Relaxed point defects in WHf2Si2 (P4/mbm)

Each is one defect in a periodic cell, named by the atoms that it adds and removes. Nearby atoms may have rearranged, and its site needn't be the most stable one. Unless it was free, the lattice is the bulk crystal's, which may come from another functional.

One Hf vacancy (Hf23Si24W12), relaxed in r2SCAN:
59
Lattice="6.6449 6.6449 0 -6.6449 6.6449 0 0 0 11.2124" pbc="T T T"
Si -4.165 5.803 0.001
Si 4.136 7.458 0.006
Si 0.876 2.533 0.062
Si -0.79 4.199 0.062
Si 2.359 5.682 0.156
Hf -1.185 2.137 1.869
Hf -2.148 5.52 1.869
Hf 4.469 5.454 1.869
Hf -4.448 7.82 1.869
Hf 2.131 7.791 1.869
Hf -1.161 8.807 1.869
Hf 1.173 11.14 1.869
Si 2.359 5.682 3.582
W -0.002 0.005 3.741
Si 0.876 2.533 3.675
W -3.317 3.32 3.741
Si -0.79 4.199 3.675
Si -4.165 5.803 3.737
Si 4.136 7.458 3.732
Si 0.854 9.129 3.741
Si -0.839 10.821 3.741
W -0.013 6.669 3.761
Si -2.469 7.498 3.752
W -3.298 9.955 3.761
Hf -1.151 2.172 5.573
Hf 1.164 4.487 5.613
Hf -2.155 5.47 5.598
Hf 4.465 5.482 5.593
Hf -4.497 7.812 5.598
Hf 2.16 7.787 5.593
Hf -1.154 8.813 5.608
Hf 1.163 11.13 5.605
Si 0.838 2.472 7.475
W 3.317 3.321 7.475
Si -0.851 4.161 7.475
Si -4.168 5.8 7.475
Si 2.481 5.803 7.475
W -0.001 6.639 7.475
W 6.643 6.645 7.475
Si -2.475 7.492 7.475
Si 4.181 7.504 7.475
Si 0.857 9.118 7.475
W 3.322 9.966 7.475
Si -0.849 10.825 7.475
Hf 1.164 4.487 9.337
Hf -1.154 8.813 9.342
Hf 1.163 11.13 9.345
Hf -1.151 2.172 9.377
Hf -2.155 5.47 9.352
Hf 4.465 5.482 9.357
Hf -4.497 7.812 9.352
Hf 2.16 7.787 9.357
W -0.002 0.005 11.209
W -3.317 3.32 11.209
W -0.013 6.669 11.189
Si -2.469 7.498 11.198
Si 0.854 9.129 11.209
W -3.298 9.955 11.189
Si -0.839 10.821 11.209

One W vacancy (Hf24Si24W11), relaxed in r2SCAN:
59
Lattice="6.6449 6.6449 0 -6.6449 6.6449 0 0 0 11.2124" pbc="T T T"
Si 0.846 2.483 0
W -3.322 3.322 0
W 3.322 3.322 0
Si -0.842 4.159 0
Si -4.162 5.799 0
Si 2.486 5.803 0
W 0 6.645 0
Si -2.486 7.487 0
Si 4.162 7.491 0
Si 0.842 9.131 0
Si -0.846 10.806 0
Hf 1.162 4.491 1.849
Hf -2.154 5.482 1.849
Hf 2.154 7.807 1.849
Hf -1.162 8.799 1.849
Hf -1.156 2.156 1.875
Hf 4.488 5.489 1.875
Hf -4.488 7.801 1.875
Hf 1.156 11.133 1.875
Si 0.848 2.468 3.746
W -3.322 3.322 3.705
W 3.322 3.322 3.705
Si -0.847 4.168 3.728
Si -4.177 5.797 3.746
Si 2.477 5.798 3.728
W 0 6.645 3.726
Si -2.477 7.492 3.728
Si 4.177 7.493 3.746
Si 0.847 9.122 3.728
Si -0.848 10.821 3.746
W 0 0 3.831
Hf -1.16 2.176 5.606
Hf 1.16 4.488 5.606
Hf -2.157 5.485 5.606
Hf 4.469 5.485 5.606
Hf -4.469 7.805 5.606
Hf 2.157 7.805 5.606
Hf -1.16 8.802 5.606
Hf 1.16 11.114 5.606
W 0 0 7.382
Si 0.848 2.468 7.467
W -3.322 3.322 7.507
W 3.322 3.322 7.507
Si -0.847 4.168 7.484
Si -4.177 5.797 7.467
Si 2.477 5.798 7.484
W 0 6.645 7.487
Si -2.477 7.492 7.484
Si 4.177 7.493 7.467
Si 0.847 9.122 7.484
Si -0.848 10.821 7.467
Hf -1.156 2.156 9.337
Hf 4.488 5.489 9.337
Hf -4.488 7.801 9.337
Hf 1.156 11.133 9.337
Hf 1.162 4.491 9.363
Hf -2.154 5.482 9.363
Hf 2.154 7.807 9.363
Hf -1.162 8.799 9.363

One Si vacancy (Hf24Si23W12), relaxed in r2SCAN:
59
Lattice="6.6449 6.6449 0 -6.6449 6.6449 0 0 0 11.2124" pbc="T T T"
W 0.004 0.003 0
Si 0.863 2.485 0
W -3.319 3.326 0
Si -0.838 4.185 0
Si -4.18 5.787 0
W -0.028 6.656 0
Si 4.103 7.425 0
Si -2.483 7.485 0
Si 0.847 9.104 0
W -3.312 9.939 0
Si -0.863 10.814 0
Hf -1.166 2.156 1.827
Hf 1.201 4.523 1.783
Hf 4.47 5.475 1.847
Hf 2.153 7.792 1.847
Hf -2.17 5.484 1.855
Hf -4.484 7.797 1.855
Hf -1.164 8.803 1.859
Hf 1.156 11.123 1.856
Si 0.853 2.49 3.712
Si -0.832 4.175 3.712
Si -4.174 5.793 3.734
Si 2.475 5.798 3.707
W 6.64 6.648 3.714
W 0.001 6.652 3.729
Si -2.475 7.492 3.739
Si 4.176 7.498 3.732
Si 0.857 9.12 3.73
W -3.316 9.968 3.729
W 3.326 9.962 3.714
Si -0.847 10.825 3.73
Hf -1.148 2.175 5.606
Hf 1.164 4.487 5.606
Hf -2.155 5.481 5.606
Hf 4.474 5.486 5.606
Hf -4.486 7.812 5.606
Hf 2.164 7.797 5.606
Hf -1.155 8.812 5.606
Hf 1.156 11.123 5.606
Si 0.853 2.49 7.5
Si -0.832 4.175 7.5
Si -4.174 5.793 7.478
Si 2.475 5.798 7.506
W 6.64 6.648 7.499
W 0.001 6.652 7.484
Si -2.475 7.492 7.473
Si 4.176 7.498 7.48
Si 0.857 9.12 7.482
W -3.316 9.968 7.484
W 3.326 9.962 7.499
Si -0.847 10.825 7.482
Hf -1.166 2.156 9.386
Hf 1.201 4.523 9.429
Hf -2.17 5.484 9.357
Hf 4.47 5.475 9.366
Hf -4.484 7.797 9.357
Hf 2.153 7.792 9.366
Hf -1.164 8.803 9.353
Hf 1.156 11.123 9.356
